Relaxed structures: C2/c Bi2Se3O10(110) on P4/nmm BiOF(001)

2 cells of Bi2Se3O10(110) on 9 of BiOF(001), with [1-10] along [120]; the film is strained by +0.1% and −4.6% in the plane and +3.0% along its normal. The learned potential PET-MAD placed the film on the substrate, for up to three pairs of terminations. DFT then relaxed up to 6 Å on each side of the interface, with the rest of the substrate held and the rest of the film rigid, and the same atoms of each slab alone.

The interface (78 Bi, 54 F, 174 O and 36 Se atoms), relaxed in r2SCAN+rVV10:
342
Lattice="3.7289 7.4578 0 -14.9156 3.7289 0 0 0 51.84" pbc="T T F"
F -12.915 3.902 6.54
F -9.186 3.902 6.54
F -5.457 3.902 6.54
F -1.728 3.902 6.54
F -12.915 7.631 6.54
F -9.186 7.631 6.54
F -5.457 7.631 6.54
F -1.728 7.631 6.54
F 2.001 7.631 6.54
Bi -3.831 1.746 7.364
Bi -0.102 1.746 7.364
Bi -11.289 5.475 7.364
Bi -7.56 5.475 7.364
Bi -3.831 5.475 7.364
Bi -0.102 5.475 7.364
Bi -11.289 9.204 7.364
Bi -7.56 9.204 7.364
Bi -3.831 9.204 7.364
O -5.614 1.847 8.673
O -1.885 1.847 8.673
O -11.202 3.707 8.672
O -7.473 3.707 8.672
O -3.744 3.707 8.672
O -0.016 3.707 8.672
O -13.071 5.576 8.673
O -9.342 5.576 8.673
O -5.614 5.576 8.673
O -1.885 5.576 8.673
O 1.844 5.576 8.673
O -11.202 7.436 8.672
O -7.473 7.436 8.672
O -3.744 7.436 8.672
O -0.016 7.436 8.672
O 3.713 7.436 8.672
O -9.342 9.305 8.673
O -5.614 9.305 8.673
Bi -13.096 3.669 9.96
Bi -9.367 3.669 9.96
Bi -5.639 3.669 9.96
Bi -1.91 3.669 9.96
Bi 1.819 3.669 9.96
Bi -9.367 7.398 9.96
Bi -5.639 7.398 9.96
Bi -1.91 7.398 9.96
Bi 1.819 7.398 9.96
F -7.409 1.938 10.834
F -3.68 1.938 10.834
F 0.049 1.938 10.834
F -11.138 5.666 10.834
F -7.409 5.666 10.834
F -3.68 5.666 10.834
F 0.049 5.666 10.834
F -11.138 9.395 10.834
F -7.409 9.395 10.834
F -13.051 3.729 12.714
F -9.322 3.729 12.714
F -5.593 3.729 12.714
F -1.864 3.729 12.714
F 1.864 3.729 12.714
F -9.322 7.458 12.714
F -5.593 7.458 12.714
F -1.864 7.458 12.714
F 1.864 7.458 12.714
Bi -7.458 1.864 13.564
Bi -3.729 1.864 13.564
Bi 0 1.864 13.564
Bi -11.187 5.593 13.564
Bi -7.458 5.593 13.564
Bi -3.729 5.593 13.564
Bi 0 5.593 13.564
Bi -11.187 9.322 13.564
Bi -7.458 9.322 13.564
O 0 0 14.861
O -5.593 1.864 14.861
O -1.864 1.864 14.861
O -11.187 3.729 14.861
O -7.458 3.729 14.861
O -3.729 3.729 14.861
O 0 3.729 14.861
O -13.051 5.593 14.861
O -9.322 5.593 14.861
O -5.593 5.593 14.861
O -1.864 5.593 14.861
O 1.864 5.593 14.861
O -11.187 7.458 14.861
O -7.458 7.458 14.861
O -3.729 7.458 14.861
O 0 7.458 14.861
O -9.322 9.322 14.861
O -5.593 9.322 14.861
Bi -13.051 3.729 16.158
Bi -9.322 3.729 16.158
Bi -5.593 3.729 16.158
Bi -1.864 3.729 16.158
Bi 1.864 3.729 16.158
Bi -9.322 7.458 16.158
Bi -5.593 7.458 16.158
Bi -1.864 7.458 16.158
Bi 1.864 7.458 16.158
F -7.458 1.864 17.008
F -3.729 1.864 17.008
F 0 1.864 17.008
F -11.187 5.593 17.008
F -7.458 5.593 17.008
F -3.729 5.593 17.008
F 0 5.593 17.008
F -11.187 9.322 17.008
F -7.458 9.322 17.008
F -12.924 3.623 18.863
F -5.385 3.698 18.869
F -9.443 3.777 18.878
F -1.843 3.776 18.925
F 1.763 3.843 18.9
F 1.847 7.307 18.895
F -9.25 7.435 18.886
F -5.491 7.375 18.897
F -1.869 7.463 18.936
Bi -3.758 1.9 19.746
Bi -11.158 5.556 19.748
Bi -11.262 9.346 19.724
Bi -3.741 9.312 19.741
Bi -7.512 9.361 19.722
Bi 0.004 2.003 19.758
Bi -3.733 5.603 19.775
Bi 0.001 5.645 19.814
Bi -7.482 5.664 19.767
O -14.882 3.745 20.945
O -5.601 1.888 21.004
O -1.836 1.903 21.015
O -11.207 3.728 21.033
O -3.704 3.71 21.045
O -7.469 3.75 20.958
O -13.07 5.621 21.004
O -5.591 5.592 21.046
O -11.2 7.459 21.024
O -9.326 9.3 21.034
O -5.602 9.321 20.993
O -0.016 3.79 21.123
O -9.338 5.637 21.052
O 1.867 5.628 21.082
O -7.461 7.467 21.097
O -3.735 7.484 21.084
O 0.015 7.486 21.144
O -1.87 5.645 21.194
Bi -13.124 3.786 22.27
Bi -9.407 7.513 22.316
Bi -1.89 7.571 22.337
Bi -9.284 3.682 22.357
Bi -1.967 3.709 22.369
Bi -5.696 3.828 22.357
Bi -12.992 7.498 22.381
Bi -5.624 7.563 22.359
Bi 1.945 7.576 22.363
F -7.611 2.038 22.99
F -11.423 5.666 23.002
F 0.087 1.654 23.1
F -11.138 9.168 23.1
F -3.422 1.83 23.213
F -7.34 5.313 23.169
F -3.878 5.266 23.159
F -7.1 9.298 23.217
F 0.776 5.836 23.717
O -1.636 5.878 24.59
O -10.005 4.711 24.922
O -3.725 7.378 24.942
O 0.45 3.61 25.126
Se -11.643 5.062 25.272
Se -3.19 5.894 25.398
O -11.693 6.701 25.535
O -0.009 0.034 25.715
Bi 0.135 5.71 25.848
O -8.091 2.25 25.853
Se -5.614 8.586 26.186
Se -0.393 2.68 26.291
O -6.163 5.428 26.308
O -1.301 4.11 26.747
O -6.705 9.864 26.7
Bi -8.82 4.188 26.753
O -9.575 9.351 26.857
O -4.226 3.592 27.038
O -11.572 4.693 27.048
O -2.509 6.325 27.022
Se -11 10.215 26.967
O 2.611 5.456 27.053
O 0.211 7.953 27.344
O 0.735 2.597 27.549
Se -5.512 4.505 27.484
O -9.343 6.443 27.552
O -4.989 8.008 27.665
O -6.747 3.543 28.039
Bi -12.041 6.899 27.954
Bi -2.824 8.538 27.993
Bi -8.146 10.396 28.436
O -10.768 10.967 28.437
O -2.014 2.336 28.648
Bi -2.395 4.709 28.664
Se -3.164 1.135 28.802
O -4.941 5.341 28.793
O -7.635 8.123 28.804
O -9.523 3.497 28.899
O -0.243 5.383 28.853
Se -8.817 6.985 29.014
O -4.556 1.7 29.487
O -12.245 5.184 29.624
O -2.866 6.974 29.616
O 1.887 4.133 29.849
O -10.162 7.547 29.756
O -7.537 1.898 29.883
O -8.015 5.834 29.877
O 1.357 7.605 29.865
Se -8.665 3.084 30.333
Se 0.593 5.081 30.32
Bi -0.208 1.271 30.462
Bi -5.788 6.89 30.466
O -0.491 3.784 30.906
O -6.084 9.377 30.906
O -3.47 4.177 31.269
Se -11.891 5.609 31.282
Se -2.569 7.473 31.282
O -9.063 9.771 31.269
O -6.044 4.919 31.546
O 3.278 6.784 31.546
O -10.804 4.365 31.681
O -1.482 6.229 31.681
Se -4.959 3.673 31.943
Se -10.552 9.267 31.943
O -13.379 5.103 31.954
O -4.057 6.967 31.954
O -1.446 1.773 32.319
O -7.039 7.367 32.319
Bi -1.733 4.268 32.746
Bi -7.326 9.861 32.746
Se -8.149 6.161 32.958
Se 1.173 8.026 32.958
O -8.851 3.488 33.311
O 0.471 5.352 33.311
O -3.814 1.634 33.352
O -9.408 7.228 33.352
O -6.577 1.932 33.514
O -12.171 7.525 33.514
O -4.651 4.173 33.621
O -10.245 9.767 33.621
Se -7.984 2.418 34.224
Se 1.338 4.282 34.224
O -11.774 4.094 34.336
O -2.452 5.958 34.336
O 0.238 3.062 34.395
O -5.355 8.655 34.395
O -7.383 5.874 34.468
O 1.939 7.739 34.468
Bi 0.378 0.78 34.795
Bi -5.215 6.373 34.795
Bi -4.73 2.567 35.231
Bi -10.324 8.16 35.231
O -2.564 3.065 35.559
O -10.18 5.876 35.638
O -0.857 7.741 35.638
O -8.157 8.659 35.559
O -7.494 2.982 35.694
O 1.829 4.847 35.694
Se -11.283 4.658 35.807
Se -1.961 6.523 35.807
O -5.284 4.766 36.404
O -10.877 10.359 36.404
O -12.69 5.146 36.515
O -3.368 7.01 36.515
O -0.537 1.714 36.676
O -10.419 3.584 36.719
O -1.097 5.449 36.719
O -6.131 7.307 36.676
Se -1.797 2.78 37.068
Se -7.39 8.374 37.068
Bi -8.216 4.673 37.281
Bi 1.107 6.537 37.281
O -2.907 1.577 37.708
O -8.5 7.17 37.708
O -5.886 1.971 38.07
Se -4.985 5.266 38.084
O -11.479 7.564 38.07
Se -10.578 10.86 38.084
O -8.459 2.712 38.348
O 0.863 4.577 38.348
O -3.897 4.023 38.483
O -9.491 9.616 38.483
Se -12.968 7.06 38.745
Se -3.646 8.924 38.745
O -6.473 4.76 38.756
O 2.85 6.625 38.756
O -9.454 5.16 39.121
O -0.132 7.024 39.121
Bi -4.143 2.067 39.564
Bi -9.736 7.661 39.564
Se -10.574 3.98 39.756
Se -1.252 5.844 39.756
O -1.878 3.159 40.121
O -7.472 8.753 40.121
O -11.736 5.13 40.185
O -2.413 6.994 40.185
O 0.263 1.448 40.366
O -7.1 1.953 40.422
O -5.33 7.041 40.366
O -12.693 7.546 40.422
Se -1.092 2.061 41.065
Se -6.686 7.654 41.065
O -9.728 3.641 41.212
O -4.928 3.623 41.246
O -0.406 5.506 41.212
O -10.521 9.217 41.246
O -2.287 0.934 41.284
O -7.881 6.528 41.284
Bi -7.428 4.232 41.501
Bi 1.894 6.096 41.501
Bi -12.729 5.953 42.06
Bi -3.406 7.817 42.06
O -12.502 3.53 42.244
O -3.18 5.394 42.244
O -10.625 6.584 42.379
O -1.303 8.448 42.379
O -0.59 2.638 42.518
O -6.183 8.231 42.518
Se -4.385 4.334 42.657
Se -9.978 9.927 42.657
O -7.646 2.617 43.04
O 1.677 4.481 43.04
O -5.771 5.123 43.113
O -11.364 10.716 43.113
O -8.801 4.877 43.362
O 0.521 6.742 43.362
Bi -10.208 2.996 43.548
Bi -0.885 4.861 43.548
O -3.751 3.331 43.758
O -9.345 8.924 43.758
Se -9.964 6.1 43.879
Se -0.642 7.965 43.879
O -11.121 4.907 44.286
O -1.799 6.771 44.286
Se -7.267 2.939 44.841
Se 2.055 4.804 44.841
O -12.067 7.154 45.163
O -2.745 9.018 45.163
O -8.896 2.663 45.313
O 0.426 4.528 45.313

The strained slab of C2/c Bi2Se3O10(110) alone (24 Bi, 120 O and 36 Se atoms), relaxed in r2SCAN+rVV10:
180
Lattice="3.7289 7.4578 0 -14.9156 3.7289 0 0 0 33.6" pbc="T T F"
O -0.493 7.084 6.569
O -10.241 4.844 6.665
Se -2.082 6.602 6.905
O -8.482 2.298 7.045
Se -11.899 4.801 7.06
O -12.341 6.392 7.2
O -2.924 7.983 7.208
O 0.483 4.502 7.505
Se -5.71 8.593 7.79
Se -0.163 2.979 7.926
O -0.462 0.164 8.011
Bi -8.914 4.167 8.287
O -4.13 4.796 8.276
O -6.672 5.883 8.431
Bi 0.633 6.441 8.423
O -6.789 9.823 8.411
O -1.711 3.41 8.459
O -9.567 9.57 8.512
O -1.686 6.306 8.662
O -6.403 3.355 8.819
O -11.701 4.566 8.822
Se -5.599 4.809 9.019
Se -10.978 10.257 9.009
O -12.15 9.097 9.191
O -3.774 1.27 9.258
O -9.459 6.337 9.259
O -4.873 8.215 9.256
O 0.62 2.64 9.432
Bi -12.132 6.763 9.708
Bi -2.755 8.617 9.657
Bi -2.405 4.705 10.101
Bi -8.04 10.304 10.295
O -7.645 8.018 10.39
O -0.204 5.286 10.489
O -10.549 10.846 10.499
O -9.528 3.546 10.584
O -5.22 4.977 10.621
Se -8.834 6.903 10.681
Se -3.205 1.325 10.811
O -2.151 2.567 11.058
O 1.493 7.485 11.118
O -12.243 5.144 11.374
O -2.958 6.995 11.355
O -7.417 2.226 11.519
O -10.133 7.527 11.455
O -8.014 5.785 11.567
O 1.896 4.065 11.652
O -4.512 1.476 11.767
Se 0.6 5.042 12.035
Se -8.688 3.183 12.056
Bi -0.141 1.298 12.198
Bi -5.746 6.836 12.201
O -0.479 3.799 12.634
O -6.072 9.392 12.634
O -3.458 4.192 12.997
Se -11.879 5.624 13.01
Se -2.557 7.488 13.01
O -9.051 9.786 12.997
O -6.031 4.934 13.274
O 3.291 6.799 13.274
O -10.792 4.38 13.409
O -1.469 6.244 13.409
Se -4.947 3.688 13.671
O -13.367 5.117 13.682
O -4.045 6.982 13.682
Se -10.54 9.282 13.671
O -1.433 1.788 14.047
O -7.026 7.382 14.047
Bi -1.72 4.283 14.474
Bi -7.314 9.877 14.474
Se -8.137 6.176 14.686
Se 1.185 8.041 14.686
O -8.839 3.503 15.039
O 0.484 5.367 15.039
O -3.802 1.649 15.08
O -9.395 7.243 15.08
O -6.565 1.947 15.242
O -12.158 7.54 15.242
O -4.639 4.189 15.349
O -10.232 9.782 15.349
Se -7.972 2.433 15.952
Se 1.351 4.297 15.952
O 0.25 3.077 16.123
O -11.762 4.109 16.064
O -2.439 5.973 16.064
O -5.343 8.67 16.123
O -7.371 5.889 16.196
O 1.952 7.754 16.196
Bi 0.391 0.795 16.523
Bi -5.203 6.388 16.523
Bi -4.718 2.582 16.959
Bi -10.311 8.175 16.959
O -2.552 3.08 17.287
O -8.145 8.674 17.287
O -7.482 2.998 17.422
O 1.841 4.862 17.422
O -10.167 5.891 17.366
O -0.845 7.756 17.366
Se -11.271 4.673 17.535
Se -1.949 6.538 17.535
O -5.271 4.781 18.133
O -10.865 10.374 18.133
O -12.677 5.161 18.243
O -3.355 7.025 18.243
O -0.525 1.729 18.404
O -10.407 3.599 18.447
O -1.085 5.464 18.447
O -6.118 7.322 18.404
Se -1.785 2.795 18.796
Se -7.378 8.389 18.796
Bi -8.203 4.688 19.009
Bi 1.119 6.552 19.009
O -2.894 1.592 19.436
O -8.488 7.186 19.436
O -5.873 1.986 19.798
Se -4.972 5.281 19.812
O -11.467 7.579 19.798
Se -10.566 10.875 19.812
O -8.447 2.727 20.076
O 0.875 4.592 20.076
O -3.885 4.038 20.211
O -9.478 9.631 20.211
O -6.46 4.775 20.484
O 2.862 6.64 20.484
Se -12.956 7.075 20.473
Se -3.634 8.939 20.473
O -9.442 5.175 20.849
O -0.12 7.039 20.849
Bi -4.13 2.083 21.292
Bi -9.724 7.676 21.292
Se -10.562 3.995 21.484
Se -1.24 5.859 21.484
O -1.866 3.174 21.849
O -7.459 8.768 21.849
O -11.723 5.145 21.913
O -2.401 7.009 21.913
O 0.275 1.463 22.094
O -5.318 7.056 22.094
O -7.088 1.968 22.15
O -12.681 7.561 22.15
Se -1.08 2.076 22.793
Se -6.673 7.669 22.793
O -9.716 3.656 22.94
O -0.394 5.521 22.94
O -2.275 0.949 23.012
O -4.916 3.639 22.974
O -7.868 6.543 23.012
O -10.509 9.232 22.974
Bi -7.416 4.247 23.229
Bi 1.906 6.111 23.229
Bi -12.716 5.968 23.788
Bi -3.394 7.832 23.788
O -12.49 3.545 23.972
O -3.168 5.409 23.972
O -10.613 6.599 24.107
O -1.291 8.463 24.107
O -0.577 2.653 24.246
O -6.171 8.246 24.246
Se -4.373 4.349 24.385
Se -9.966 9.942 24.385
O -7.633 2.632 24.768
O 1.689 4.496 24.768
O -5.759 5.138 24.841
O -11.352 10.731 24.841
O -8.789 4.892 25.09
O 0.533 6.757 25.09
Bi -10.195 3.011 25.276
Bi -0.873 4.876 25.276
O -3.739 3.346 25.486
O -9.332 8.939 25.486
Se -9.952 6.115 25.607
Se -0.629 7.98 25.607
O -11.109 4.922 26.014
O -1.787 6.786 26.014
Se -7.255 2.954 26.569
Se 2.068 4.819 26.569
O -12.055 7.169 26.892
O -2.733 9.033 26.892
O -8.884 2.679 27.041
O 0.438 4.543 27.041
